Relaxed structures: P3121 GeO2(10-10) on Pnma LaBO3(100)

3 cells of GeO2(10-10) on 2 of LaBO3(100), with [1-210] along [010]; the film is strained by +3.7% and −2.8% in the plane and +0.5% along its normal. The learned potential PET-MAD placed the film on the substrate, for up to three pairs of terminations. DFT then relaxed up to 6 Å on each side of the interface, with the rest of the substrate held and the rest of the film rigid, and the same atoms of each slab alone.

The interface (28 B, 45 Ge, 28 La and 174 O atoms), relaxed in r2SCAN+rVV10:
275
Lattice="5.1083 0 0 0 16.471 0 0 0 53.76" pbc="T T F"
O 1.281 0.693 6.582
B 1.278 2.047 6.553
O 1.281 8.929 6.582
B 1.278 10.283 6.553
O 0.103 2.777 6.671
O 2.453 2.778 6.68
O 0.103 11.012 6.671
O 2.453 11.013 6.68
La 3.827 0.894 7.387
La 3.827 9.13 7.387
La 1.278 4.703 7.546
La 1.278 12.938 7.546
B 3.833 6.138 8.345
O 2.645 6.813 8.28
O 5.024 6.809 8.283
B 3.833 14.374 8.345
O 2.645 15.048 8.28
O 5.024 15.045 8.283
O 3.832 4.757 8.352
O 3.832 12.993 8.352
O 0.087 1.466 9.409
O 2.465 1.466 9.414
B 1.276 2.144 9.381
O 0.087 9.701 9.409
O 2.465 9.701 9.414
B 1.276 10.379 9.381
O 1.278 3.523 9.512
O 1.278 11.758 9.512
La 1.278 7.559 10.22
La 1.278 15.795 10.22
La 3.831 3.436 10.391
La 3.831 11.671 10.391
O 3.833 7.643 11.191
O 3.833 15.879 11.191
O 2.646 5.583 11.254
O 5.015 5.58 11.254
B 3.831 6.281 11.277
O 2.646 13.818 11.254
O 5.015 13.816 11.254
B 3.831 14.516 11.277
O 1.277 0.598 12.346
B 1.277 1.966 12.261
O 0.091 2.663 12.285
O 2.463 2.663 12.285
O 1.277 8.834 12.346
B 1.277 10.202 12.261
O 0.091 10.899 12.285
O 2.463 10.899 12.285
La 1.277 4.814 13.186
La 1.277 13.05 13.186
La 3.831 0.696 13.265
La 3.831 8.932 13.265
O 3.831 4.716 14.104
O 3.831 12.952 14.104
B 3.831 6.084 14.189
O 2.645 6.781 14.166
O 5.018 6.781 14.166
B 3.831 14.32 14.189
O 2.645 15.016 14.166
O 5.018 15.016 14.166
O 0.091 1.454 15.188
O 2.463 1.454 15.188
B 1.277 2.151 15.164
O 1.277 3.519 15.249
O 0.091 9.69 15.188
O 2.463 9.69 15.188
B 1.277 10.387 15.164
O 1.277 11.755 15.249
La 1.277 7.539 16.089
La 1.277 15.775 16.089
La 3.831 3.421 16.168
La 3.831 11.657 16.168
O 3.831 7.637 17.007
O 3.831 15.873 17.007
O 2.645 5.572 17.069
O 5.018 5.572 17.069
B 3.831 6.269 17.092
O 2.645 13.808 17.069
O 5.018 13.808 17.069
B 3.831 14.505 17.092
B 1.277 1.966 18.067
O 0.091 2.663 18.091
O 2.463 2.663 18.091
B 1.277 10.202 18.067
O 0.091 10.899 18.091
O 2.463 10.899 18.091
O 1.277 0.598 18.152
O 1.277 8.834 18.152
La 1.277 4.814 18.992
La 1.277 13.05 18.992
La 3.831 0.696 19.071
La 3.831 8.932 19.071
O 3.831 4.716 19.91
O 3.831 12.952 19.91
B 3.831 6.084 19.995
O 2.645 6.781 19.972
O 5.018 6.781 19.972
B 3.831 14.32 19.995
O 2.645 15.016 19.972
O 5.018 15.016 19.972
O 0.087 1.452 21.015
O 2.456 1.486 21.009
B 1.26 2.166 20.99
O 0.111 9.672 20.997
O 2.486 9.703 21.028
B 1.289 10.372 20.991
O 1.24 3.53 21.079
O 1.269 11.745 21.079
La 1.282 7.437 21.884
La 3.87 11.664 21.936
La 1.28 15.823 21.907
La 3.808 3.48 22.011
O 2.607 5.516 22.707
O 2.704 13.75 22.729
O 3.892 7.582 22.771
O 3.763 15.903 22.822
B 3.824 14.539 22.908
O 5.061 13.912 22.984
O 4.986 5.493 23.081
B 3.746 6.216 23.279
O 1.432 8.835 23.94
B 1.398 10.194 23.88
O 0.19 10.852 23.888
O 1.195 0.648 24.004
B 1.133 2.019 24.014
O 2.326 2.733 24.022
O 2.551 10.935 23.963
O 5.052 2.681 24.113
La 4.015 8.824 24.652
La 1.378 12.988 24.701
La 1.339 4.94 24.784
O 3.313 6.3 24.773
La 3.547 0.746 24.966
O 2.721 14.911 25.203
O 4.139 13.021 25.598
O 0.168 7.112 25.744
B 3.788 14.294 25.765
B 4.142 6.353 26.005
O 4.541 4.931 26.376
O 4.616 15.175 26.587
O 2.246 1.194 26.877
O 3.151 6.834 27.031
O 3.965 9.534 27.369
O 1.21 11.664 27.485
O 2.467 3.884 27.792
Ge 4.198 4.171 27.901
O 2.42 14.301 27.92
O 5.095 2.663 27.988
Ge 1.726 2.289 28.065
Ge 2.977 8.168 28.082
O 1.372 8.861 28.082
Ge 0.325 10.225 28.097
Ge 4.057 14.916 28.232
Ge 1.457 13.039 28.638
O 4.991 13.662 29.049
O 4.248 16.412 29.082
O 4.636 5.182 29.265
O 4.866 10.837 29.61
O 2.168 1.874 29.743
O 3.162 7.594 29.721
O 2.387 12.631 30.043
Ge 3.207 0.603 30.326
Ge 3.584 6.006 30.377
Ge 3.496 11.372 30.531
O 2.281 4.895 30.771
O 2.399 10.053 30.803
O 2.245 15.671 30.768
O 4.225 1.121 31.649
O 4.41 6.492 31.834
O 4.359 11.965 31.898
O 0.024 3.736 32.063
O 5.098 9.248 32.071
O 5.085 14.743 32.08
Ge 1.668 4.283 32.291
Ge 1.636 9.735 32.338
Ge 1.631 15.23 32.329
Ge 4.191 2.451 32.8
Ge 4.191 7.942 32.8
Ge 4.191 13.432 32.8
O 2.535 2.938 33.042
O 2.535 8.428 33.042
O 2.535 13.918 33.042
O 1.799 0.143 33.38
O 1.799 5.633 33.38
O 1.799 11.124 33.38
O 4.836 1.968 34.345
O 4.836 7.459 34.345
O 4.836 12.949 34.345
Ge 0.765 0.606 34.702
Ge 0.765 6.096 34.702
Ge 0.765 11.587 34.702
O 4.84 4.73 35.058
O 4.84 10.22 35.058
O 4.84 15.71 35.058
O 1.797 1.072 36.024
O 1.797 6.563 36.024
O 1.797 12.053 36.024
O 2.536 3.768 36.365
O 2.536 9.258 36.365
O 2.536 14.749 36.365
Ge 4.193 4.254 36.604
Ge 4.193 9.744 36.604
Ge 4.193 15.235 36.604
Ge 1.637 2.451 37.087
Ge 1.637 7.942 37.087
Ge 1.637 13.432 37.087
O 5.09 2.938 37.329
O 5.09 8.428 37.329
O 5.09 13.918 37.329
O 4.353 0.143 37.668
O 4.353 5.633 37.668
O 4.353 11.124 37.668
O 2.282 1.968 38.633
O 2.282 7.459 38.633
O 2.282 12.949 38.633
Ge 3.319 0.606 38.989
Ge 3.319 6.096 38.989
Ge 3.319 11.587 38.989
O 2.286 4.73 39.345
O 2.286 10.22 39.345
O 2.286 15.71 39.345
O 4.351 1.072 40.311
O 4.351 6.563 40.311
O 4.351 12.053 40.311
O 5.09 3.768 40.652
O 5.09 9.258 40.652
O 5.09 14.749 40.652
Ge 1.639 4.254 40.892
Ge 1.639 9.744 40.892
Ge 1.639 15.235 40.892
Ge 4.191 2.451 41.374
Ge 4.191 7.942 41.374
Ge 4.191 13.432 41.374
O 2.535 2.938 41.616
O 2.535 8.428 41.616
O 2.535 13.918 41.616
O 1.799 0.143 41.955
O 1.799 5.633 41.955
O 1.799 11.124 41.955
O 4.837 1.91 42.918
O 4.837 7.4 42.918
O 4.837 12.89 42.918
Ge 0.687 0.504 43.245
Ge 0.687 5.994 43.245
Ge 0.687 11.484 43.245
O 4.722 4.599 43.391
O 4.722 10.09 43.391
O 4.722 15.58 43.391
O 1.515 0.923 44.727
O 2.344 3.527 44.743
O 1.515 6.414 44.727
O 2.344 9.017 44.743
O 1.515 11.904 44.727
O 2.344 14.507 44.743
Ge 3.993 4.078 44.877
Ge 3.993 9.569 44.877
Ge 3.993 15.059 44.877
O 4.864 2.853 45.743
O 4.864 8.343 45.743
O 4.864 13.833 45.743
O 3.919 0.029 45.905
O 3.919 5.52 45.905
O 3.919 11.01 45.905
Ge 2.252 0.445 46.238
Ge 1.417 3.134 46.199
Ge 2.252 5.935 46.238
Ge 1.417 8.624 46.199
Ge 2.252 11.425 46.238
Ge 1.417 14.115 46.199
O 1.504 4.652 47.097
O 1.504 10.142 47.097
O 1.504 15.632 47.097
O 2.127 1.932 47.206
O 2.127 7.422 47.206
O 2.127 12.912 47.206

The strained slab of P3121 GeO2(10-10) alone (45 Ge and 90 O atoms), relaxed in r2SCAN+rVV10:
135
Lattice="5.1083 0 0 0 16.471 0 0 0 33.6" pbc="T T F"
O 3.917 6.306 6.937
O 2.048 1.023 7.011
O 4.2 9.175 7.176
O 1.469 11.232 7.175
O 2.697 14.001 7.226
O 0.146 3.249 7.265
O 2.589 4.073 7.521
Ge 4.228 4.603 7.636
O 1.639 8.406 7.597
Ge 1.764 2.506 7.7
Ge 3.303 7.743 7.737
Ge 0.597 9.785 7.815
Ge 1.677 12.759 7.99
Ge 3.867 14.49 8.44
O 0.211 13.547 8.477
O 4.192 16.111 8.875
O 4.8 5.056 9.239
O 5.088 10.661 9.251
O 2.872 12.714 9.371
O 2.255 2.107 9.515
O 3.304 7.475 9.475
Ge 3.139 0.689 9.949
Ge 3.733 11.282 10.134
Ge 3.679 5.918 10.219
O 2.208 15.697 10.424
O 2.288 4.912 10.503
O 2.434 10.174 10.462
O 4.203 1.105 11.317
O 4.465 12 11.516
O 4.474 6.438 11.665
O 0.031 9.245 11.735
O 0.003 14.719 11.739
O 0.033 3.745 11.782
Ge 1.681 4.266 11.993
Ge 1.684 9.747 12.004
Ge 1.651 15.245 12.003
Ge 4.216 2.449 12.486
Ge 4.216 7.939 12.486
Ge 4.216 13.43 12.486
O 2.56 2.936 12.728
O 2.56 8.426 12.728
O 2.56 13.916 12.728
O 1.823 0.141 13.066
O 1.823 5.631 13.066
O 1.823 11.121 13.066
O 4.86 1.966 14.031
O 4.86 7.456 14.031
O 4.86 12.947 14.031
Ge 0.789 0.603 14.388
Ge 0.789 6.094 14.388
Ge 0.789 11.584 14.388
O 4.864 4.727 14.744
O 4.864 10.218 14.744
O 4.864 15.708 14.744
O 1.821 1.07 15.71
O 1.821 6.56 15.71
O 1.821 12.051 15.71
O 2.56 3.766 16.051
O 2.56 9.256 16.051
O 2.56 14.746 16.051
Ge 4.217 4.252 16.29
Ge 4.217 9.742 16.29
Ge 4.217 15.232 16.29
Ge 1.662 2.449 16.773
Ge 1.662 7.939 16.773
Ge 1.662 13.43 16.773
O 0.005 2.936 17.015
O 0.005 8.426 17.015
O 0.005 13.916 17.015
O 4.378 0.141 17.354
O 4.378 5.631 17.354
O 4.378 11.121 17.354
O 2.306 1.966 18.319
O 2.306 7.456 18.319
O 2.306 12.947 18.319
Ge 3.343 0.603 18.675
Ge 3.343 6.094 18.675
Ge 3.343 11.584 18.675
O 2.31 4.727 19.031
O 2.31 10.218 19.031
O 2.31 15.708 19.031
O 4.375 1.07 19.997
O 4.375 6.56 19.997
O 4.375 12.051 19.997
O 0.006 3.766 20.338
O 0.006 9.256 20.338
O 0.006 14.746 20.338
Ge 1.663 4.252 20.578
Ge 1.663 9.742 20.578
Ge 1.663 15.232 20.578
Ge 4.216 2.449 21.06
Ge 4.216 7.939 21.06
Ge 4.216 13.43 21.06
O 2.56 2.936 21.302
O 2.56 8.426 21.302
O 2.56 13.916 21.302
O 1.823 0.141 21.641
O 1.823 5.631 21.641
O 1.823 11.121 21.641
O 4.861 1.907 22.604
O 4.861 7.398 22.604
O 4.861 12.888 22.604
Ge 0.711 0.501 22.931
Ge 0.711 5.992 22.931
Ge 0.711 11.482 22.931
O 4.746 4.597 23.077
O 4.746 10.088 23.077
O 4.746 15.578 23.077
O 1.54 0.921 24.413
O 2.368 3.524 24.429
O 1.54 6.411 24.413
O 2.368 9.014 24.429
O 1.54 11.902 24.413
O 2.368 14.505 24.429
Ge 4.017 4.076 24.563
Ge 4.017 9.566 24.563
Ge 4.017 15.056 24.563
O 4.888 2.85 25.429
O 4.888 8.341 25.429
O 4.888 13.831 25.429
O 3.943 0.027 25.591
O 3.943 5.517 25.591
O 3.943 11.008 25.591
Ge 2.276 0.442 25.924
Ge 1.441 3.132 25.885
Ge 2.276 5.933 25.924
Ge 1.441 8.622 25.885
Ge 2.276 11.423 25.924
Ge 1.441 14.112 25.885
O 1.528 4.649 26.783
O 1.528 10.14 26.783
O 1.528 15.63 26.783
O 2.151 1.929 26.892
O 2.151 7.42 26.892
O 2.151 12.91 26.892

The interface (28 B, 45 Ge, 28 La and 174 O atoms), relaxed in r2SCAN+rVV10:
275
Lattice="5.1083 0 0 0 16.471 0 0 0 53.76" pbc="T T F"
B 1.278 2.047 6.55
B 1.278 10.283 6.55
O 1.281 0.693 6.578
O 1.281 8.929 6.578
O 0.103 2.777 6.667
O 2.453 2.778 6.676
O 0.103 11.012 6.667
O 2.453 11.013 6.676
La 3.827 0.894 7.383
La 3.827 9.13 7.383
La 1.278 4.703 7.542
La 1.278 12.938 7.542
O 3.832 4.757 8.348
B 3.833 6.138 8.341
O 2.645 6.813 8.277
O 5.024 6.809 8.279
O 3.832 12.993 8.348
B 3.833 14.374 8.341
O 2.645 15.048 8.277
O 5.024 15.045 8.279
O 0.087 1.466 9.405
O 2.465 1.466 9.41
B 1.276 2.144 9.377
O 0.087 9.701 9.405
O 2.465 9.701 9.41
B 1.276 10.379 9.377
O 1.278 3.523 9.508
O 1.278 11.758 9.508
La 1.278 7.559 10.216
La 1.278 15.795 10.216
La 3.831 3.436 10.387
La 3.831 11.671 10.387
O 3.833 7.643 11.187
O 3.833 15.879 11.187
O 2.646 5.583 11.25
O 5.015 5.58 11.25
B 3.831 6.281 11.273
O 2.646 13.818 11.25
O 5.015 13.816 11.25
B 3.831 14.516 11.273
O 1.277 0.598 12.342
B 1.277 1.966 12.257
O 0.091 2.663 12.281
O 2.463 2.663 12.281
O 1.277 8.834 12.342
B 1.277 10.202 12.257
O 0.091 10.899 12.281
O 2.463 10.899 12.281
La 1.277 4.814 13.182
La 1.277 13.05 13.182
La 3.831 0.696 13.261
La 3.831 8.932 13.261
O 3.831 4.716 14.1
O 3.831 12.952 14.1
B 3.831 6.084 14.185
O 2.645 6.781 14.162
O 5.018 6.781 14.162
B 3.831 14.32 14.185
O 2.645 15.016 14.162
O 5.018 15.016 14.162
O 0.091 1.454 15.184
O 2.463 1.454 15.184
B 1.277 2.151 15.16
O 1.277 3.519 15.245
O 0.091 9.69 15.184
O 2.463 9.69 15.184
B 1.277 10.387 15.16
O 1.277 11.755 15.245
La 1.277 7.539 16.085
La 1.277 15.775 16.085
La 3.831 3.421 16.164
La 3.831 11.657 16.164
O 3.831 7.637 17.003
O 3.831 15.873 17.003
O 2.645 5.572 17.065
O 5.018 5.572 17.065
B 3.831 6.269 17.088
O 2.645 13.808 17.065
O 5.018 13.808 17.065
B 3.831 14.505 17.088
O 1.277 0.598 18.148
B 1.277 1.966 18.063
O 0.091 2.663 18.087
O 2.463 2.663 18.087
O 1.277 8.834 18.148
B 1.277 10.202 18.063
O 0.091 10.899 18.087
O 2.463 10.899 18.087
La 1.277 4.814 18.988
La 1.277 13.05 18.988
La 3.831 0.696 19.067
La 3.831 8.932 19.067
O 3.831 4.716 19.906
O 3.831 12.952 19.906
B 3.831 6.084 19.991
O 2.645 6.781 19.968
O 5.018 6.781 19.968
B 3.831 14.32 19.991
O 2.645 15.016 19.968
O 5.018 15.016 19.968
O 2.463 1.446 20.971
O 0.094 1.461 21.021
B 1.285 2.146 20.969
O 1.289 3.515 21.04
O 0.082 9.69 21.008
O 2.447 9.668 20.995
B 1.271 10.382 20.985
O 1.287 11.741 21.09
La 3.845 3.43 21.928
La 1.273 7.575 21.917
La 1.268 15.762 21.904
La 3.81 11.602 22.011
O 4.97 13.73 22.749
O 5.002 5.595 22.766
O 3.828 15.839 22.759
O 2.648 5.635 22.911
B 3.839 6.325 22.912
O 3.847 7.692 22.898
O 2.603 13.809 22.908
B 3.813 14.471 22.858
O 2.483 2.73 23.754
O 1.328 0.661 23.949
B 1.321 2.026 23.865
O 0.121 2.708 23.973
B 1.279 10.076 23.997
O 0.088 10.773 23.976
O 2.461 10.772 23.959
O 1.279 8.722 24.167
La 1.219 4.895 24.714
La 1.197 12.895 24.701
La 3.888 0.741 24.81
La 3.837 8.758 25.127
O 4.98 14.988 25.287
O 4.918 6.597 25.406
O 3.723 12.941 25.509
B 3.885 14.26 25.581
B 3.782 5.996 25.821
O 2.625 6.668 25.832
O 2.702 15.087 25.827
O 3.829 4.575 25.941
O 2.849 2.021 26.479
Ge 2.97 3.575 27.142
O 0.923 13.464 27.222
O 1.422 4.476 27.303
O 1.014 10.794 27.322
Ge 1.899 14.926 27.368
O 5.071 8.252 27.628
O 1.054 16.423 27.552
O 2.823 8.89 27.803
Ge 1.197 9.255 28.26
Ge 0.552 12.129 28.328
O 4.418 5.944 28.453
O 3.14 14.582 28.559
Ge 0.982 5.499 28.722
Ge 3.685 7.557 28.739
O 3.986 11.924 28.719
O 3.546 3.498 28.782
O 3.962 0.743 28.968
O 2.011 6.845 29.103
Ge 0.52 0.349 29.166
Ge 3.067 13.141 29.571
Ge 3.135 2.085 29.723
O 1.447 12.551 29.782
O 1.455 1.629 29.887
O 1.02 9.852 29.911
O 0.747 15.274 29.968
O 1.016 4.345 30.053
O 4.074 8.06 30.414
O 3.791 13.487 31.105
O 3.886 2.534 31.214
Ge 5.031 9.309 31.179
Ge 4.996 3.916 31.3
Ge 4.909 14.803 31.354
O 4.01 5.309 31.642
O 3.951 16.227 31.637
O 3.99 10.651 31.651
O 0.907 3.379 32.598
O 0.907 8.87 32.598
O 0.907 14.36 32.598
O 1.646 0.684 32.939
O 1.646 6.174 32.939
O 1.646 11.664 32.939
Ge 3.303 0.198 33.178
Ge 3.303 5.688 33.178
Ge 3.303 11.178 33.178
Ge 0.748 2 33.661
Ge 0.748 7.491 33.661
Ge 0.748 12.981 33.661
O 4.2 1.514 33.903
O 4.2 7.004 33.903
O 4.2 12.494 33.903
O 3.464 4.309 34.242
O 3.464 9.799 34.242
O 3.464 15.289 34.242
O 1.392 2.483 35.206
O 1.392 7.974 35.206
O 1.392 13.464 35.206
Ge 2.429 3.846 35.563
Ge 2.429 9.336 35.563
Ge 2.429 14.826 35.563
O 1.396 5.212 35.919
O 1.396 10.703 35.919
O 1.396 16.193 35.919
O 3.461 3.379 36.885
O 3.461 8.87 36.885
O 3.461 14.36 36.885
O 4.2 0.684 37.226
O 4.2 6.174 37.226
O 4.2 11.664 37.226
Ge 0.749 0.198 37.466
Ge 0.749 5.688 37.466
Ge 0.749 11.178 37.466
Ge 3.302 2 37.948
Ge 3.302 7.491 37.948
Ge 3.302 12.981 37.948
O 1.645 1.514 38.19
O 1.645 7.004 38.19
O 1.645 12.494 38.19
O 0.909 4.309 38.529
O 0.909 9.799 38.529
O 0.909 15.289 38.529
O 3.946 2.483 39.494
O 3.946 7.974 39.494
O 3.946 13.464 39.494
Ge 4.983 3.846 39.851
Ge 4.983 9.336 39.851
Ge 4.983 14.826 39.851
O 3.95 5.212 40.206
O 3.95 10.703 40.206
O 3.95 16.193 40.206
O 0.907 3.379 41.172
O 0.907 8.87 41.172
O 0.907 14.36 41.172
O 1.646 0.684 41.513
O 1.646 6.174 41.513
O 1.646 11.664 41.513
Ge 3.303 0.198 41.753
Ge 3.303 5.688 41.753
Ge 3.303 11.178 41.753
Ge 0.75 2.022 42.239
Ge 0.75 7.512 42.239
Ge 0.75 13.003 42.239
O 4.221 1.475 42.511
O 4.221 6.966 42.511
O 4.221 12.456 42.511
O 3.487 4.235 42.734
O 3.487 9.725 42.734
O 3.487 15.215 42.734
O 1.299 2.639 43.772
O 1.299 8.13 43.772
O 1.299 13.62 43.772
Ge 2.638 3.696 44.163
Ge 2.638 9.187 44.163
Ge 2.638 14.677 44.163
O 2.22 5.296 44.889
O 2.22 10.786 44.889
O 2.22 16.277 44.889
O 3.606 2.691 45.198
O 3.606 8.181 45.198
O 3.606 13.671 45.198
O 4.796 0.342 45.828
Ge 3.275 1.111 45.837
O 4.796 5.832 45.828
Ge 3.275 6.602 45.837
O 4.796 11.322 45.828
Ge 3.275 12.092 45.837
Ge 1.099 5.079 46.526
Ge 1.099 10.569 46.526
Ge 1.099 16.059 46.526
O 1.139 3.473 46.867
O 1.139 8.963 46.867
O 1.139 14.454 46.867
O 2.186 0.861 47.171
O 2.186 6.351 47.171
O 2.186 11.841 47.171

The strained slab of P3121 GeO2(10-10) alone (45 Ge and 90 O atoms), relaxed in r2SCAN+rVV10:
135
Lattice="5.1083 0 0 0 16.471 0 0 0 33.6" pbc="T T F"
O 0.599 2.512 6.943
O 1.202 5.262 6.912
O 0.591 7.998 6.948
O 1.199 10.748 6.907
O 0.6 13.492 6.939
O 1.204 16.241 6.906
Ge 1.371 3.8 7.824
Ge 1.365 9.289 7.824
Ge 1.369 14.781 7.822
Ge 0.52 1.036 7.876
Ge 0.514 6.524 7.884
Ge 0.518 12.017 7.875
O 3.025 3.368 8.162
O 3.019 8.859 8.165
O 3.023 14.353 8.164
O 3.983 0.714 8.315
O 3.976 6.204 8.322
O 3.98 11.7 8.313
Ge 3.098 1.931 9.19
Ge 3.092 7.423 9.194
Ge 3.096 12.915 9.19
O 1.458 1.351 9.357
O 0.623 4.18 9.368
O 1.453 6.844 9.364
O 0.618 9.672 9.367
O 1.457 12.333 9.355
O 0.62 15.159 9.366
O 3.815 2.419 10.691
O 3.811 7.91 10.694
O 3.812 13.4 10.693
Ge 4.901 3.799 10.833
Ge 4.899 9.289 10.834
Ge 4.9 14.779 10.833
O 3.93 5.208 11.168
O 3.93 10.699 11.168
O 3.931 16.189 11.168
O 0.895 3.398 12.129
O 0.895 8.888 12.129
O 0.895 14.379 12.129
O 1.634 0.702 12.47
O 1.634 6.193 12.47
O 1.634 11.683 12.47
Ge 3.291 0.216 12.71
Ge 3.291 5.707 12.71
Ge 3.291 11.197 12.71
Ge 0.736 2.019 13.192
Ge 0.736 7.509 13.192
Ge 0.736 13 13.192
O 4.188 1.532 13.434
O 4.188 7.023 13.434
O 4.188 12.513 13.434
O 3.452 4.327 13.773
O 3.452 9.818 13.773
O 3.452 15.308 13.773
O 1.38 2.502 14.738
O 1.38 7.992 14.738
O 1.38 13.483 14.738
Ge 2.417 3.865 15.095
Ge 2.417 9.355 15.095
Ge 2.417 14.845 15.095
O 1.384 5.231 15.45
O 1.384 10.721 15.45
O 1.384 16.212 15.45
O 3.45 3.398 16.416
O 3.45 8.888 16.416
O 3.45 14.379 16.416
O 4.188 0.702 16.757
O 4.188 6.193 16.757
O 4.188 11.683 16.757
Ge 0.737 0.216 16.997
Ge 0.737 5.707 16.997
Ge 0.737 11.197 16.997
Ge 3.29 2.019 17.48
Ge 3.29 7.509 17.48
Ge 3.29 13 17.48
O 1.634 1.532 17.721
O 1.634 7.023 17.721
O 1.634 12.513 17.721
O 0.898 4.327 18.06
O 0.898 9.818 18.06
O 0.898 15.308 18.06
O 3.934 2.502 19.025
O 3.934 7.992 19.025
O 3.934 13.483 19.025
Ge 4.972 3.865 19.382
Ge 4.972 9.355 19.382
Ge 4.972 14.845 19.382
O 3.939 5.231 19.737
O 3.939 10.721 19.737
O 3.939 16.212 19.737
O 0.895 3.398 20.703
O 0.895 8.888 20.703
O 0.895 14.379 20.703
O 1.634 0.702 21.044
O 1.634 6.193 21.044
O 1.634 11.683 21.044
Ge 3.291 0.216 21.284
Ge 3.291 5.707 21.284
Ge 3.291 11.197 21.284
Ge 0.738 2.041 21.77
Ge 0.738 7.531 21.77
Ge 0.738 13.021 21.77
O 4.209 1.494 22.042
O 4.209 6.984 22.042
O 4.209 12.475 22.042
O 3.475 4.253 22.265
O 3.475 9.744 22.265
O 3.475 15.234 22.265
O 1.287 2.658 23.303
O 1.287 8.149 23.303
O 1.287 13.639 23.303
Ge 2.627 3.715 23.694
Ge 2.627 9.205 23.694
Ge 2.627 14.696 23.694
O 2.209 5.315 24.42
O 2.209 10.805 24.42
O 2.209 16.295 24.42
O 3.594 2.709 24.729
O 3.594 8.2 24.729
O 3.594 13.69 24.729
O 4.785 0.36 25.359
Ge 3.263 1.13 25.368
O 4.785 5.851 25.359
Ge 3.263 6.62 25.368
O 4.785 11.341 25.359
Ge 3.263 12.111 25.368
Ge 1.088 5.097 26.057
Ge 1.088 10.588 26.057
Ge 1.088 16.078 26.057
O 1.127 3.492 26.398
O 1.127 8.982 26.398
O 1.127 14.472 26.398
O 2.174 0.879 26.702
O 2.174 6.37 26.702
O 2.174 11.86 26.702
